Relaxed surfaces of TbEr3Br6 (P2/m)

Miller indices refer to the conventional cell with roughly a = 13.1 Å, b = 3.9 Å, c = 13.2 Å, beta = 90.2°. A slab's termination, or an adsorbate's site, needn't be the most stable one. Unless it was free, the lattice is the bulk crystal's, which may come from another functional.

A (10-1) slab (24 Br, 12 Er and 4 Tb atoms), relaxed in r2SCAN+rVV10:
40
Lattice="3.8776 0 0 0 18.7246 0 0 0 33.5123" pbc="T T F"
Br 0 10.451 7.665
Br 1.939 1.197 9.059
Br 1.939 7.212 9.604
Er 1.939 9.957 9.618
Br 1.939 16.252 9.961
Tb 0 18.363 10.61
Br 1.939 12.424 10.833
Br 0 4.399 10.871
Er 1.939 2.463 11.547
Er 0 7.781 11.692
Er 0 10.979 12.45
Er 1.939 16.295 12.745
Br 1.939 6.331 13.329
Br 0 14.326 13.313
Tb 0 0.441 13.868
Br 1.939 2.619 14.276
Er 1.939 8.812 14.481
Br 1.939 11.542 14.557
Br 1.939 17.424 15.232
Br 0 8.24 16.497
Br 0 1.239 17.016
Br 1.939 10.78 18.28
Er 1.939 0.668 19.032
Br 1.939 16.662 18.955
Br 1.939 6.861 19.236
Tb 0 9.038 19.645
Br 1.939 3.148 20.183
Br 0 13.878 20.2
Er 1.939 11.909 20.768
Er 0 17.225 21.062
Er 0 1.698 21.821
Er 1.939 7.016 21.966
Br 0 5.08 22.641
Br 1.939 15.779 22.679
Tb 0 9.841 22.902
Br 1.939 11.952 23.551
Br 1.939 2.267 23.908
Er 1.939 18.247 23.894
Br 1.939 8.282 24.453
Br 0 17.753 25.848

A (101) slab (24 Br, 12 Er and 4 Tb atoms), relaxed in r2SCAN+rVV10:
40
Lattice="3.8776 0 0 0 18.6042 0 0 0 33.6422" pbc="T T F"
Br 0 17.474 7.687
Br 1.939 8.115 9.132
Br 1.939 2.119 9.591
Er 1.939 17.978 9.636
Br 1.939 11.677 9.974
Er 0 9.622 10.688
Br 1.939 15.498 10.828
Br 0 4.905 10.937
Er 1.939 6.848 11.613
Tb 0 1.606 11.737
Tb 0 16.922 12.524
Er 1.939 11.689 12.75
Br 0 13.654 13.358
Br 1.939 3.036 13.452
Er 0 8.869 13.87
Br 1.939 6.752 14.339
Er 1.939 0.54 14.574
Br 1.939 16.414 14.691
Br 1.939 10.551 15.23
Br 0 1.097 16.59
Br 0 8.087 17.052
Br 1.939 17.238 18.412
Br 1.939 11.375 18.951
Er 1.939 8.645 19.069
Br 1.939 2.433 19.303
Er 0 0.315 19.772
Br 1.939 6.149 20.19
Br 0 14.135 20.284
Er 1.939 16.099 20.892
Tb 0 10.867 21.119
Tb 0 7.578 21.905
Er 1.939 2.336 22.029
Br 0 4.279 22.705
Br 1.939 12.29 22.814
Er 0 18.167 22.954
Br 1.939 16.112 23.668
Er 1.939 9.81 24.007
Br 1.939 7.066 24.051
Br 1.939 1.069 24.51
Br 0 10.315 25.955

A (001) slab (12 Br, 6 Er and 2 Tb atoms), relaxed in r2SCAN+rVV10 with the first 10 atoms held:
20
Lattice="3.8776 0 0 0 13.1146 0 0 0 28.6392" pbc="T T F"
Br 1.939 9.565 12.215
Er 1.939 4.42 12.299
Er 0 7.4 12.385
Br 0 2.607 13.31
Br 1.939 6.312 14.265
Br 1.939 12.825 14.286
Br 0 9.173 15.281
Tb 0 0.895 16.162
Er 1.939 10.977 16.298
Br 1.939 3.103 16.38
Br 1.939 6.609 7.702
Br 0 10.32 8.52
Er 1.939 8.635 9.625
Br 1.939 3.501 9.672
Er 0 5.674 9.655
Br 1.939 10.059 18.93
Er 1.939 2.169 18.969
Tb 0 12.267 18.983
Br 0 3.864 20.053
Br 1.939 0.174 20.932

A (100) slab (12 Br, 6 Er and 2 Tb atoms), relaxed in r2SCAN+rVV10 with the first 8 atoms held:
20
Lattice="3.8776 0 0 0 13.2805 0 0 0 29.7864" pbc="T T F"
Tb 0 1.45 12.521
Er 1.939 11.947 13.746
Br 0 4.291 14.251
Br 1.939 1.218 14.727
Br 1.939 7.855 15.131
Br 0 10.918 15.543
Er 1.939 5.29 16.07
Er 0 8.011 17.297
Br 0 2.306 7.691
Br 1.939 11.915 8.582
Er 1.939 1.302 9.43
Tb 0 11.895 10.777
Br 1.939 3.302 11.312
Br 1.939 9.938 11.818
Br 1.939 3.296 18.009
Br 1.939 9.853 18.431
Er 0 5.243 18.988
Er 1.939 7.87 20.33
Br 1.939 5.2 21.149
Br 0 8.884 22.065

A (201) slab (24 Br, 12 Er and 4 Tb atoms), relaxed in r2SCAN+rVV10 with the first 26 atoms held:
40
Lattice="3.8776 0 0 0 29.5463 0 0 0 32.0733" pbc="T T F"
Tb 0 1.701 12.424
Br 0 5.015 12.713
Br 0 18.02 13.585
Er 0 9.7 13.792
Er 1.939 6.717 13.9
Br 1.939 11.867 13.946
Br 1.939 26.678 13.976
Br 1.939 2.472 14.504
Er 1.939 29.296 14.757
Er 1.939 17.896 15.652
Br 1.939 15.173 15.905
Br 1.939 20.514 16.432
Br 1.939 5.779 16.463
Er 1.939 10.929 16.508
Er 0 7.946 16.617
Br 0 29.172 16.824
Br 0 12.631 17.696
Br 1.939 26.244 17.815
Tb 0 15.944 17.985
Tb 0 19.347 18.319
Br 1.939 9.047 18.489
Br 0 22.66 18.608
Er 0 27.345 19.686
Er 1.939 24.363 19.795
Br 1.939 29.513 19.841
Br 1.939 14.778 19.871
Br 0 0.305 7.731
Er 1.939 0.182 9.732
Br 1.939 26.962 10.171
Br 1.939 2.817 10.516
Br 1.939 8.714 11.902
Tb 0 27.929 12.138
Br 1.939 20.118 20.398
Er 1.939 17.391 20.706
Br 1.939 23.47 22.428
Er 0 25.642 22.429
Er 1.939 28.597 22.436
Br 0 17.214 22.712
Br 0 0.75 23.514
Br 1.939 26.588 24.377

A (102) slab (24 Br, 12 Er and 4 Tb atoms), relaxed in r2SCAN+rVV10 with the first 22 atoms held:
40
Lattice="3.8776 0 0 0 29.3232 0 0 0 30.9974" pbc="T T F"
Br 1.939 18.348 12.044
Tb 0 27.865 12.451
Er 0 20.355 12.873
Br 0 9.237 13.629
Er 1.939 1.308 13.704
Br 0 25.048 14.219
Er 1.939 22.974 14.299
Br 1.939 12.943 14.397
Br 1.939 28.072 14.66
Br 0 15.968 14.838
Er 1.939 18.042 14.758
Br 0 2.456 15.427
Er 1.939 10.384 15.353
Er 0 20.66 16.184
Tb 0 13.15 16.605
Br 1.939 22.668 17.013
Br 1.939 8.365 17.197
Br 1.939 18.838 17.368
Br 1.939 4.547 17.629
Br 1.939 15.02 17.8
Br 1.939 0.718 17.983
Tb 0 10.235 18.391
Br 0 27.01 7.632
Br 1.939 1.377 8.53
Er 1.939 28.035 9.362
Tb 0 1.39 10.732
Br 1.939 26.01 11.227
Br 1.939 22.083 11.621
Br 1.939 3.326 11.784
Er 0 2.715 18.785
Er 1.939 13.02 19.691
Br 0 7.388 20.194
Er 1.939 5.334 20.251
Br 1.939 10.436 20.595
Er 1.939 0.355 20.705
Br 0 27.664 20.858
Br 0 14.126 21.377
Er 0 2.997 22.011
Br 1.939 4.929 23.006
Br 1.939 1.272 23.336

A (012) slab (48 Br, 24 Er and 8 Tb atoms), relaxed in r2SCAN+rVV10:
80
Lattice="13.1146 0 0 0.0857 15.3788 0 0 0 30.0226" pbc="T T F"
Br 3.197 15.317 7.509
Br 3.498 7.548 7.578
Br 3.968 3.967 7.847
Br 2.771 11.64 7.823
Er 2.478 1.992 9.103
Er 4.172 9.636 9.105
Tb 1.315 13.974 9.211
Br 0.233 3.51 9.309
Er 5.358 6.239 9.267
Br 6.485 11.067 9.31
Br 6.702 3.732 10.041
Br 13.043 11.449 9.969
Tb 12.506 1.095 10.539
Er 7.173 8.664 10.531
Er 8.454 5.507 11.024
Er 11.324 13.233 11.015
Br 3.347 5.506 11.201
Br 3.366 13.215 11.165
Br 2.586 9.626 11.34
Br 4.039 1.951 11.356
Br 10.436 3.698 11.852
Br 9.355 11.421 11.866
Br 10.167 0.104 12.098
Br 9.496 7.779 12.095
Er 2.249 0.037 12.422
Er 4.376 7.722 12.432
Er 5.645 4.476 12.713
Tb 1.047 12.136 12.678
Br 0.377 1.886 13.192
Br 6.31 9.519 13.17
Br 6.852 1.876 13.402
Br 12.858 9.54 13.363
Er 7.418 6.975 14.024
Tb 12.373 14.719 14.052
Er 8.742 3.64 14.246
Er 11.02 11.341 14.244
Br 3.531 3.625 14.536
Br 3.204 11.312 14.524
Br 4.01 0.026 14.672
Br 2.603 7.701 14.668
Br 10.597 1.811 15.355
Br 9.19 9.487 15.35
Br 9.67 5.888 15.487
Br 10.082 13.579 15.499
Er 4.458 5.873 15.777
Er 2.266 13.551 15.778
Er 5.783 2.537 15.998
Tb 0.913 10.173 15.97
Br 6.348 7.636 16.621
Br 0.428 15.351 16.66
Br 12.823 7.627 16.831
Br 6.976 15.372 16.853
Er 7.555 5.037 17.31
Tb 12.239 12.755 17.345
Er 8.824 1.79 17.59
Er 10.951 9.475 17.6
Br 3.705 1.734 17.928
Br 3.034 9.408 17.925
Br 2.765 5.815 18.17
Br 3.931 13.471 18.157
Br 9.161 7.562 18.667
Br 10.7 15.265 18.683
Br 9.853 4.007 18.821
Br 9.92 11.677 18.858
Er 4.746 4.006 18.998
Er 1.962 11.658 19.007
Er 6.027 0.849 19.492
Tb 0.695 8.418 19.484
Br 6.499 5.781 19.982
Br 0.243 13.442 20.053
Br 12.967 6.002 20.714
Br 6.801 13.824 20.713
Er 7.842 3.273 20.755
Tb 11.971 10.917 20.811
Er 10.723 7.52 20.919
Er 9.114 15.255 20.917
Br 9.232 5.546 22.175
Br 10.515 13.251 22.199
Br 9.703 1.964 22.444
Br 10.088 9.574 22.514

A (310) slab (48 Br, 24 Er and 8 Tb atoms), relaxed in r2SCAN+rVV10 with the first 34 atoms held:
80
Lattice="13.2805 0 0 -0.0846 17.5302 0 0 0 29.4404" pbc="T T F"
Er 8.011 9.396 12.328
Tb 1.45 3.25 12.596
Br 1.218 6.187 12.583
Br 2.278 14.593 12.901
Br 9.884 11.506 13.048
Er 11.947 5.453 13.234
Er 1.249 17.224 13.159
Br 3.312 11.171 13.345
Br 10.918 8.084 13.492
Tb 11.83 1.896 13.797
Br 11.978 16.49 13.81
Er 5.185 13.281 14.065
Br 5.341 16.188 14.078
Br 4.291 7.117 14.349
Br 9.947 4.06 14.469
Er 5.29 9.765 14.592
Er 7.906 15.485 14.702
Br 3.333 3.659 14.825
Br 8.989 0.602 14.945
Br 7.855 9.062 15.215
Er 8.011 11.969 15.229
Tb 1.45 5.823 15.497
Br 1.218 8.76 15.483
Br 2.278 17.166 15.802
Br 9.884 14.079 15.949
Er 1.334 2.267 16.06
Er 11.947 8.026 16.135
Br 3.312 13.744 16.246
Br 10.918 10.657 16.392
Br 12.062 1.533 16.711
Tb 11.83 4.469 16.698
Br 5.426 1.23 16.979
Er 5.185 15.854 16.966
Br 4.291 9.69 17.25
Br 12.004 0.835 8.591
Br 3.108 16.016 8.784
Br 1.262 3.351 9.604
Tb 1.36 0.355 9.711
Br 2.608 12.143 9.777
Br 3.795 8.618 9.98
Er 1.316 14.594 10.358
Er 11.969 2.982 10.462
Br 11.124 5.541 10.476
Br 12.028 13.744 10.71
Tb 11.79 16.587 10.907
Er 5.114 10.804 11.146
Br 5.404 13.706 11.182
Br 4.279 4.669 11.353
Br 10.003 1.411 11.526
Br 7.834 6.712 11.611
Br 3.278 1.079 11.806
Er 5.178 7.182 11.785
Er 7.88 12.91 11.911
Br 8.934 15.511 11.887
Br 9.924 6.627 17.385
Er 5.279 12.307 17.517
Er 8.056 0.53 17.651
Br 8.758 3.295 17.65
Br 3.253 6.254 17.808
Er 7.957 14.576 18.041
Br 7.913 11.69 18.124
Tb 1.103 8.274 18.51
Br 2.36 2.174 18.852
Er 1.231 4.799 18.871
Br 9.913 16.438 18.889
Er 11.844 10.165 18.972
Br 1.076 11.096 19.245
Br 3.269 16.217 19.169
Br 12.041 3.888 19.598
Tb 11.613 6.849 19.73
Er 5.127 0.906 19.767
Er 8.118 3.002 20.3
Br 4.467 12.297 20.25
Er 5.396 14.902 20.284
Br 5.448 3.552 20.574
Br 10.003 9.12 20.606
Er 7.883 17.214 20.856
Br 9.209 5.457 21.017
Br 8.004 14.279 20.969
Br 8.779 1.641 22.61

A (21-1) slab (48 Br, 24 Er and 8 Tb atoms), relaxed in r2SCAN+rVV10 with the first 33 atoms held:
80
Lattice="13.835 0 0 2.0924 15.0916 0 0 0 29.7289" pbc="T T F"
Br 11.118 7.284 12.31
Br 10.721 11.556 12.335
Er 2.829 12.135 12.333
Br 12.184 14.866 12.283
Tb 1.392 0.585 12.42
Br 1.713 3.455 13.002
Br 14.215 11.636 13.44
Tb 14.535 14.507 14.022
Er 13.098 2.956 14.11
Br 5.206 3.536 14.107
Br 4.809 7.807 14.132
Br 3.743 0.226 14.159
Br 9.17 4.728 14.421
Er 6.708 5.9 14.581
Br 4.36 11.352 14.589
Er 7.151 9.425 14.749
Er 9.863 7.509 14.928
Br 12.654 5.582 15.088
Er 10.306 11.034 15.096
Br 7.844 12.206 15.256
Br 11.179 1.616 15.518
Br 12.205 9.126 15.544
Br 11.808 13.398 15.57
Er 3.916 13.977 15.567
Tb 2.479 2.427 15.655
Br 2.799 5.297 16.237
Br 15.301 13.478 16.674
Tb 13.53 1.257 17.257
Er 14.185 4.798 17.344
Br 6.293 5.378 17.341
Br 4.83 2.068 17.393
Br 5.896 9.649 17.367
Br 10.257 6.569 17.655
Br 3.05 11.693 7.335
Br 13.359 14.668 8.884
Tb 2.212 13.601 9.248
Er 1.647 10.533 9.381
Br 0.539 1.416 9.658
Br 12.871 9.877 9.782
Br 3.969 5.957 10.518
Br 4.114 1.866 10.757
Br 8.098 3.08 10.757
Br 4.664 13.541 10.822
Tb 13.317 12.52 10.857
Er 12.018 1.253 11.047
Br 3.362 9.504 11.269
Er 5.629 4.026 11.45
Er 6.093 7.517 11.513
Br 11.634 3.863 11.712
Er 8.706 5.681 11.689
Er 9.2 9.154 11.973
Br 6.773 10.361 11.976
Er 7.771 7.713 17.835
Br 5.455 13.164 17.776
Er 8.255 11.264 17.941
Er 10.98 9.34 18.154
Er 11.389 12.868 18.304
Br 8.93 14.084 18.33
Br 13.703 7.416 18.37
Br 10.702 0.237 18.7
Br 12.256 3.457 18.781
Er 2.96 0.695 18.871
Br 13.265 10.953 18.944
Tb 3.323 4.202 18.979
Br 0.473 0.097 19.869
Br 3.95 6.816 20.171
Er 1.332 6.294 20.447
Br 6.848 11.44 20.541
Tb 0.663 2.98 20.559
Br 7.602 7.188 20.644
Er 8.829 9.64 20.901
Br 11.376 8.562 20.986
Er 9.018 13.303 21.052
Br 6.641 14.977 21.058
Er 11.713 11.403 21.365
Er 12.468 14.839 21.359
Br 12.097 1.694 22.166
Br 7.979 0.54 22.257
Br 13.562 5.169 22.264
Br 13.447 12.834 22.954

A (21-1) slab (48 Br, 24 Er and 8 Tb atoms), relaxed in r2SCAN+rVV10 with the first 33 atoms held:
80
Lattice="13.835 0 0 2.0924 15.0916 0 0 0 29.7289" pbc="T T F"
Br 11.118 7.284 12.31
Br 10.721 11.556 12.335
Er 2.829 12.135 12.333
Br 12.184 14.866 12.283
Tb 1.392 0.585 12.42
Br 1.713 3.455 13.002
Br 14.215 11.636 13.44
Tb 14.535 14.507 14.022
Er 13.098 2.956 14.11
Br 5.206 3.536 14.107
Br 4.809 7.807 14.132
Br 3.743 0.226 14.159
Br 9.17 4.728 14.421
Er 6.708 5.9 14.581
Br 4.36 11.352 14.589
Er 7.151 9.425 14.749
Er 9.863 7.509 14.928
Br 12.654 5.582 15.088
Er 10.306 11.034 15.096
Br 7.844 12.206 15.256
Br 11.179 1.616 15.518
Br 12.205 9.126 15.544
Br 11.808 13.398 15.57
Er 3.916 13.977 15.567
Tb 2.479 2.427 15.655
Br 2.799 5.297 16.237
Br 15.301 13.478 16.674
Tb 13.53 1.257 17.257
Er 14.185 4.798 17.344
Br 6.293 5.378 17.341
Br 4.83 2.068 17.393
Br 5.896 9.649 17.367
Br 10.257 6.569 17.655
Br 3.042 11.694 7.327
Br 13.365 14.667 8.884
Tb 2.22 13.6 9.246
Er 1.649 10.537 9.383
Br 0.543 1.416 9.661
Br 12.867 9.884 9.767
Br 3.975 5.962 10.504
Br 8.087 3.103 10.725
Br 4.109 1.866 10.77
Br 4.668 13.542 10.826
Tb 13.32 12.518 10.855
Er 12.023 1.249 11.049
Br 3.381 9.509 11.26
Er 5.621 4.028 11.451
Er 6.085 7.53 11.515
Br 11.627 3.859 11.716
Er 8.708 5.685 11.693
Er 9.202 9.16 11.973
Br 6.776 10.367 11.978
Er 7.775 7.72 17.837
Br 5.453 13.163 17.776
Er 8.26 11.268 17.944
Er 10.983 9.344 18.155
Er 11.402 12.87 18.309
Br 8.936 14.085 18.329
Br 13.714 7.416 18.369
Br 10.698 0.252 18.697
Br 12.258 3.463 18.778
Er 2.966 0.688 18.872
Br 13.269 10.945 18.943
Tb 3.351 4.203 18.967
Br 0.48 0.097 19.865
Br 3.934 6.843 20.116
Tb 0.668 2.979 20.547
Er 1.331 6.302 20.452
Br 6.855 11.445 20.542
Br 7.59 7.2 20.644
Er 8.839 9.646 20.903
Br 11.383 8.566 20.985
Er 9.03 13.311 21.055
Br 6.633 14.977 21.06
Er 11.715 11.42 21.371
Er 12.463 14.829 21.354
Br 7.971 0.59 22.191
Br 12.108 1.693 22.151
Br 13.576 5.164 22.27
Br 13.46 12.837 22.96

A (20-1) slab (24 Br, 12 Er and 4 Tb atoms), relaxed in r2SCAN+rVV10 with the first 26 atoms held:
40
Lattice="3.8776 0 0 0 29.698 0 0 0 32.0438" pbc="T T F"
Br 1.939 0.175 12.299
Er 1.939 9.779 12.34
Br 1.939 15.024 12.251
Tb 0 12.817 12.471
Br 0 8.062 13.499
Br 1.939 24.112 13.555
Er 0 4.679 13.788
Er 0 1.369 14.114
Br 1.939 11.635 14.348
Br 0 27.684 14.404
Br 0 14.602 15.278
Tb 0 22.929 15.431
Br 1.939 5.874 15.603
Er 1.939 25.968 15.562
Br 1.939 20.722 15.652
Br 1.939 0.553 16.126
Er 1.939 3.269 16.416
Er 1.939 14.695 17.351
Br 1.939 17.411 17.641
Br 1.939 26.94 18.115
Br 1.939 12.09 18.164
Er 1.939 21.694 18.205
Tb 0 24.733 18.336
Br 0 3.362 18.489
Br 0 19.978 19.363
Er 0 16.594 19.653
Br 1.939 12.088 7.704
Br 0 15.774 8.575
Br 0 2.6 9.428
Br 1.939 8.862 9.71
Tb 0 11.071 9.653
Er 1.939 14.085 9.664
Er 1.939 2.776 11.432
Br 1.939 5.498 11.776
Er 0 13.368 19.936
Br 1.939 23.652 20.23
Br 1.939 17.741 21.488
Br 1.939 12.362 21.843
Er 1.939 15.118 22.308
Br 0 15.245 24.312

A (10-2) slab (24 Br, 12 Er and 4 Tb atoms), relaxed in r2SCAN+rVV10 with the first 23 atoms held:
40
Lattice="3.8776 0 0 0 29.476 0 0 0 30.9293" pbc="T T F"
Tb 0 17.625 12.237
Er 0 25.227 12.631
Br 1.939 15.556 13.037
Br 1.939 0.457 13.218
Br 1.939 19.527 13.378
Br 1.939 4.301 13.599
Br 1.939 23.371 13.758
Br 1.939 8.272 13.939
Er 0 28.077 14.345
Tb 0 6.203 14.739
Br 0 17.382 15.554
Er 1.939 25.377 15.612
Br 0 1.488 16.132
Er 1.939 3.557 16.227
Br 1.939 13.643 16.371
Br 1.939 27.952 16.514
Er 1.939 8.563 16.658
Br 0 10.632 16.753
Er 1.939 16.218 17.273
Br 0 24.214 17.331
Tb 0 5.917 18.146
Er 0 13.519 18.54
Br 1.939 3.848 18.946
Br 1.939 16.087 7.656
Br 1.939 19.871 7.971
Tb 0 17.885 8.933
Br 0 29.042 9.626
Br 0 13.198 10.15
Er 1.939 15.21 10.309
Br 1.939 25.344 10.463
Er 1.939 20.266 10.734
Br 0 22.311 10.794
Er 1.939 27.944 11.318
Br 1.939 18.227 19.196
Br 1.939 7.744 19.347
Br 1.939 11.679 19.697
Er 0 16.304 20.193
Er 1.939 13.693 21.572
Br 1.939 16.365 22.361
Br 0 12.664 23.304

A (110) slab (36 Br, 18 Er and 6 Tb atoms), relaxed in r2SCAN+rVV10 with the first 22 atoms held:
60
Lattice="13.6758 0 0 0.0822 13.2802 0 0 0 26.4085" pbc="T T F"
Br 6.685 9.928 11.282
Br 7.073 3.353 11.408
Tb 0.941 11.825 11.602
Er 8.888 5.319 11.941
Br 2.582 8.973 12.092
Br 9.805 7.879 12.208
Br 10.151 1.24 12.322
Br 3.78 2.339 12.458
Er 11.158 11.962 12.601
Er 5.48 5.236 12.956
Br 12.931 9.952 13.128
Br 13.404 3.335 13.28
Er 7.179 8.051 13.453
Er 1.5 1.325 13.808
Br 8.879 10.948 13.95
Br 2.508 12.047 14.086
Br 2.854 5.408 14.201
Br 10.077 4.314 14.317
Er 3.771 7.968 14.467
Tb 11.718 1.463 14.807
Br 5.585 9.934 15
Br 5.974 3.359 15.127
Br 7.873 3.925 7.223
Br 2.989 0.681 7.458
Br 10.759 7.868 8.132
Tb 2.103 11.465 8.176
Br 3.645 9.068 8.291
Br 11.446 1.259 8.46
Er 9.797 5.384 8.48
Er 12.455 12.061 8.944
Er 6.771 5.469 9.331
Br 0.881 3.319 9.568
Br 0.229 9.795 9.599
Er 8.388 8.162 9.749
Br 10.055 10.921 10.084
Er 2.484 1.278 10.183
Br 4.057 5.368 10.368
Br 11.23 4.365 10.601
Br 3.678 12.053 10.553
Er 4.862 7.994 10.67
Tb 12.788 1.54 11.039
Tb 13.547 11.747 15.37
Er 7.797 5.293 15.739
Br 1.429 8.922 15.807
Br 8.98 1.234 15.855
Br 8.602 7.919 16.041
Er 10.175 12.009 16.225
Br 2.603 2.366 16.325
Er 4.27 5.125 16.659
Br 12.43 3.492 16.809
Br 11.778 9.968 16.84
Er 5.888 7.818 17.078
Er 0.204 1.226 17.464
Er 2.862 7.903 17.928
Br 1.212 12.028 17.948
Br 9.014 4.219 18.117
Tb 10.556 1.822 18.233
Br 1.9 5.419 18.277
Br 9.67 12.606 18.951
Br 4.786 9.362 19.186

A (210) slab (48 Br, 24 Er and 8 Tb atoms), relaxed in r2SCAN+rVV10 with the first 32 atoms held:
80
Lattice="13.2805 0 0 -0.0846 15.2358 0 0 0 28.5029" pbc="T T F"
Er 5.29 2.847 11.984
Er 1.249 10.442 11.998
Er 5.185 6.399 12.136
Tb 1.366 14.041 12.122
Br 7.855 2.038 12.463
Br 11.978 9.598 12.497
Br 1.218 1.691 12.668
Br 5.341 9.25 12.703
Er 8.011 4.89 13.029
Tb 11.746 12.483 13.043
Er 11.947 0.846 13.168
Er 7.906 8.441 13.181
Br 10.918 3.38 13.922
Br 8.905 10.994 13.924
Br 9.884 6.824 14.138
Br 9.863 14.479 14.115
Br 3.312 6.438 14.365
Br 3.249 14.018 14.388
Br 4.291 2.268 14.579
Br 2.278 9.882 14.581
Er 5.29 4.821 15.322
Er 1.249 12.416 15.335
Tb 1.45 0.779 15.46
Er 5.185 8.372 15.474
Br 7.855 4.012 15.8
Br 11.978 11.571 15.835
Br 1.218 3.664 16.006
Br 5.341 11.224 16.04
Er 8.011 6.863 16.367
Tb 11.746 14.457 16.381
Er 11.947 2.82 16.505
Er 7.906 10.415 16.519
Br 3.598 2.638 7.321
Br 3.104 10.166 7.399
Br 2.614 6.168 7.72
Br 3.995 13.812 7.728
Br 7.74 0.582 8.232
Br 12.107 7.89 8.471
Tb 1.525 12.146 8.711
Er 5.093 0.928 8.759
Er 4.98 4.607 8.766
Er 1.459 8.519 8.751
Br 1.112 15.048 9.338
Br 5.386 7.433 9.415
Tb 11.986 10.524 9.62
Er 7.783 2.99 9.662
Er 7.853 6.458 9.941
Er 11.942 14.059 9.922
Br 10.85 1.318 10.472
Br 8.966 8.966 10.478
Br 9.842 4.797 10.739
Br 9.92 12.432 10.698
Br 3.273 4.472 11.043
Br 3.269 12.045 11.04
Br 4.274 0.279 11.298
Br 2.294 7.896 11.294
Br 10.902 5.366 17.209
Br 8.922 12.984 17.205
Br 9.927 1.217 17.463
Br 9.922 8.79 17.46
Br 3.276 0.83 17.805
Br 3.354 8.465 17.764
Br 4.23 4.296 18.025
Br 2.346 11.944 18.03
Er 5.343 6.804 18.562
Er 1.169 14.439 18.581
Er 5.413 10.272 18.841
Tb 1.209 2.739 18.883
Br 7.81 5.829 19.087
Br 11.999 13.45 19.164
Er 8.216 8.655 19.737
Er 8.103 12.334 19.744
Tb 11.67 1.116 19.792
Er 11.737 4.743 19.752
Br 1.089 5.372 20.032
Br 5.456 12.68 20.271
Br 10.582 7.094 20.782
Br 9.116 14.686 20.775
Br 10.091 3.096 21.104
Br 9.598 10.624 21.182

A (210) slab (48 Br, 24 Er and 8 Tb atoms), relaxed in r2SCAN+rVV10 with the first 32 atoms held:
80
Lattice="13.2805 0 0 -0.0846 15.2358 0 0 0 28.5029" pbc="T T F"
Er 5.29 2.847 11.984
Er 1.249 10.442 11.998
Er 5.185 6.399 12.136
Tb 1.366 14.041 12.122
Br 7.855 2.038 12.463
Br 11.978 9.598 12.497
Br 1.218 1.691 12.668
Br 5.341 9.25 12.703
Er 8.011 4.89 13.029
Tb 11.746 12.483 13.043
Er 11.947 0.846 13.168
Er 7.906 8.441 13.181
Br 10.918 3.38 13.922
Br 8.905 10.994 13.924
Br 9.884 6.824 14.138
Br 9.863 14.479 14.115
Br 3.312 6.438 14.365
Br 3.249 14.018 14.388
Br 4.291 2.268 14.579
Br 2.278 9.882 14.581
Er 5.29 4.821 15.322
Er 1.249 12.416 15.335
Tb 1.45 0.779 15.46
Er 5.185 8.372 15.474
Br 7.855 4.012 15.8
Br 11.978 11.571 15.835
Br 1.218 3.664 16.006
Br 5.341 11.224 16.04
Er 8.011 6.863 16.367
Tb 11.746 14.457 16.381
Er 11.947 2.82 16.505
Er 7.906 10.415 16.519
Br 3.536 2.628 7.375
Br 3.078 10.169 7.39
Br 2.599 6.166 7.718
Br 3.99 13.81 7.723
Br 7.745 0.544 8.274
Br 12.101 7.913 8.438
Er 1.455 8.508 8.75
Tb 1.521 12.154 8.72
Er 5.094 0.931 8.761
Er 4.982 4.593 8.765
Br 1.109 15.046 9.341
Br 5.38 7.426 9.41
Tb 11.968 10.523 9.631
Er 7.777 2.985 9.653
Er 7.847 6.453 9.94
Er 11.936 14.064 9.926
Br 10.862 1.326 10.474
Br 8.974 8.96 10.472
Br 9.837 4.793 10.735
Br 9.915 12.432 10.698
Br 3.274 4.472 11.045
Br 3.268 12.045 11.039
Br 4.276 0.276 11.297
Br 2.286 7.891 11.294
Br 10.91 5.371 17.209
Br 8.92 12.986 17.206
Br 9.928 1.217 17.464
Br 9.922 8.79 17.458
Br 3.281 0.83 17.805
Br 3.358 8.469 17.768
Br 4.221 4.302 18.03
Br 2.334 11.936 18.029
Er 5.349 6.809 18.563
Er 1.175 14.433 18.576
Er 5.419 10.277 18.85
Tb 1.228 2.739 18.872
Br 7.816 5.836 19.093
Br 12.002 13.452 19.162
Er 8.214 8.669 19.738
Er 8.102 12.331 19.742
Tb 11.675 1.108 19.783
Er 11.741 4.754 19.753
Br 1.094 5.349 20.065
Br 5.451 12.718 20.229
Br 10.597 7.096 20.785
Br 9.122 14.688 20.78
Br 10.118 3.093 21.113
Br 9.66 10.634 21.128
